Relaxed structures from a DFT study of these cases:
- solid Hf(C14H24N)(C7H7) (C14H24N has SMILES Cc1c(C(C)(C)C)[n-]c(C(C)(C)C)c1C, C7H7 has SMILES C1=CC=C[CH-]C=C1); molecular crystal, 4 formula units per primitive cell, hypothetical packing copied from the Zr analogue
- gaseous Hf(C14H24N)(C7H7) (C14H24N has SMILES Cc1c(C(C)(C)C)[n-]c(C(C)(C)C)c1C, C7H7 has SMILES C1=CC=C[CH-]C=C1); 4 formula units per primitive cell, hypothetical packing copied from the Zr analogue

They can include metastable forms, forms that only their symmetry keeps from distorting, and reference structures, such as a clean host or a free molecule. Many lattices were held, and may come from another functional.

The crystal (Hf(C14H24N)(C7H7)), relaxed in rev-vdW-DF2 with the lattice free:
{"group": "P2_12_12_1", "cell": {"a": 9.516, "b": 13.825, "c": 14.148}, "sites": [["C", "4a", 0.0247, 0.3459, 0.0245], ["C", "4a", 0.027, 0.1393, 0.836], ["C", "4a", 0.0378, 0.9284, 0.1779], ["C", "4a", 0.0502, 0.3897, 0.481], ["C", "4a", 0.0592, 0.5675, 0.0904], ["C", "4a", 0.0613, 0.2006, 0.6704], ["C", "4a", 0.0698, 0.1161, 0.1574], ["C", "4a", 0.079, 0.0656, 0.4502], ["C", "4a", 0.0955, 0.4054, 0.3772], ["C", "4a", 0.1078, 0.8872, 0.5014], ["C", "4a", 0.1123, 0.017, 0.1898], ["C", "4a", 0.1348, 0.1797, 0.7654], ["C", "4a", 0.1381, 0.9371, 0.7518], ["C", "4a", 0.1424, 0.3908, 0.0699], ["C", "4a", 0.1542, 0.9855, 0.4899], ["C", "4a", 0.1575, 0.4893, 0.1003], ["C", "4a", 0.1625, 0.3116, 0.3403], ["C", "4a", 0.1943, 0.2747, 0.8048], ["C", "4a", 0.2062, 0.4862, 0.3726], ["C", "4a", 0.2457, 0.9926, 0.2318], ["C", "4a", 0.2464, 0.8903, 0.2431], ["H", "4a", 0.0035, 0.4561, 0.5107], ["H", "4a", 0.015, 0.1345, 0.64], ["H", "4a", 0.0228, 0.7545, 0.8203], ["H", "4a", 0.028, 0.8309, 0.014], ["H", "4a", 0.0293, 0.6411, 0.3112], ["H", "4a", 0.032, 0.2676, 0.0164], ["H", "4a", 0.0328, 0.5782, 0.6933], ["H", "4a", 0.0487, 0.6968, 0.6459], ["H", "4a", 0.0508, 0.9475, 0.7014], ["H", "4a", 0.0557, 0.117, 0.0799], ["H", "4a", 0.0783, 0.1153, 0.902], ["H", "4a", 0.0855, 0.2524, 0.3377], ["H", "4a", 0.0886, 0.6353, 0.1252], ["H", "4a", 0.0959, 0.9443, 0.8238], ["H", "4a", 0.1082, 0.3254, 0.8204], ["H", "4a", 0.1378, 0.2292, 0.619], ["H", "4a", 0.14, 0.132, 0.4422], ["H", "4a", 0.142, 0.3705, 0.5246], ["H", "4a", 0.1505, 0.1702, 0.1748], ["H", "4a", 0.1726, 0.5524, 0.4092], ["H", "4a", 0.1748, 0.8621, 0.7438], ["H", "4a", 0.1866, 0.8364, 0.5277], ["H", "4a", 0.1967, 0.5383, 0.9078], ["H", "4a", 0.2043, 0.3221, 0.2682], ["H", "4a", 0.2276, 0.3422, 0.0903], ["H", "4a", 0.2312, 0.5046, 0.2987], ["H", "4a", 0.2337, 0.6915, 0.2537], ["H", "4a", 0.237, 0.9997, 0.0096], ["H", "4a", 0.2463, 0.4941, 0.639], ["H", "4a", 0.2471, 0.7375, 0.3712], ["H", "4a", 0.2495, 0.7091, 0.8867], ["Hf", "4a", 0.0587, 0.9362, 0.3476], ["N", "4a", 0.1186, 0.8525, 0.2127]]}

A free molecule (21 C, 31 H, 1 Hf and 1 N atoms), relaxed in rev-vdW-DF2:
54
pbc="F F F"
H 2.555 3.118 0.226
H 3.424 1.598 0.575
H 3.354 2.893 1.806
H -0.335 2.493 2.555
H 0.492 3.726 1.559
H 1.172 3.253 3.126
H 0.966 0.294 3.122
H 2.44 1.239 3.47
H 2.477 -0.075 2.255
H 3.14 -1.021 -1.926
H 2.148 -0.637 -3.359
H 2.791 -2.287 -3.139
H 0.584 -3.22 -0.233
H 2.212 -2.515 -0.075
H 1.896 -3.77 -1.312
H -0.102 -1.752 -3.671
H -0.887 -2.598 -2.305
H 0.454 -3.366 -3.193
H -0.081 3.667 -0.944
H -1.237 3.19 0.317
H -1.605 2.876 -1.385
H -1.616 -0.302 -3.017
H -0.392 0.8 -3.681
H -1.76 1.442 -2.754
H -2.243 -3.271 -0.201
H -3.331 -1.422 -1.239
H -1.202 -3.356 1.934
H -3.688 0.76 -0.376
H -1.017 -1.65 3.562
H -2.996 1.663 1.706
H -1.825 0.583 3.479
N 1.192 -0.22 0.095
C 2.786 2.381 1.012
C 0.648 2.873 2.235
C 1.869 0.739 2.672
C 2.374 -1.414 -2.612
C 1.474 -2.893 -0.796
C 0.075 -2.407 -2.806
C -0.797 2.884 -0.64
C -1.044 0.611 -2.811
C 1.492 1.764 1.588
C 1.103 -1.815 -1.829
C -2.359 -2.381 0.419
C -3.028 -1.27 -0.201
C -1.753 -2.44 1.714
C -3.254 0.043 0.324
C -1.641 -1.407 2.7
C -2.826 0.592 1.577
C -2.107 -0.055 2.64
C 0.788 1.067 0.43
C 0.612 -0.558 -1.122
C -0.123 1.545 -0.556
C -0.236 0.504 -1.55
Hf -1.032 -0.496 0.637

A free molecule (21 C, 31 H, 1 Hf and 1 N atoms), relaxed in rev-vdW-DF2:
54
pbc="F F F"
H 0.356 -3.287 -1.889
H 1.446 -3.137 -3.298
H -0.133 -2.305 -3.296
H 2.308 0.501 -2.717
H 1.166 -0.216 -3.89
H 2.759 -0.953 -3.645
H 3.295 -2.366 -1.775
H 2.226 -2.491 -0.345
H 3.076 -0.965 -0.689
H -1.824 -3.204 0.953
H -3.282 -2.184 0.808
H -2.898 -2.971 2.364
H 0.106 -0.851 3.183
H 0.174 -2.412 2.33
H -0.925 -2.204 3.727
H -2.829 -0.739 3.64
H -3.459 -0.04 2.139
H -2.01 0.666 2.912
H -1.324 0.342 -3.525
H -0.008 1.46 -3.11
H -1.662 1.809 -2.589
H -2.963 1.573 0.742
H -3.736 0.434 -0.38
H -2.879 1.856 -1.002
H 1.205 1.42 3.58
H -0.656 2.675 2.786
H 3.18 0.813 2.415
H -0.987 3.621 0.632
H 3.809 1.321 0.186
H 0.456 3.566 -1.25
H 2.595 2.551 -1.452
N 0.123 -1.195 0.129
C 0.722 -2.598 -2.666
C 1.927 -0.446 -3.131
C 2.565 -1.826 -1.151
C -2.46 -2.477 1.481
C -0.497 -1.709 2.841
C -2.535 -0.275 2.685
C -0.93 1.002 -2.733
C -2.851 1.076 -0.229
C 1.386 -1.361 -2.022
C -1.631 -1.245 1.911
C 1.316 1.847 2.582
C 0.19 2.599 2.101
C 2.515 1.498 1.885
C -0.001 3.188 0.81
C 2.887 1.787 0.534
C 0.872 3.155 -0.328
C 2.151 2.524 -0.456
C 0.321 -0.701 -1.154
C -1.05 -0.648 0.634
C -0.707 0.238 -1.459
C -1.586 0.271 -0.314
Hf 0.692 1.012 0.501
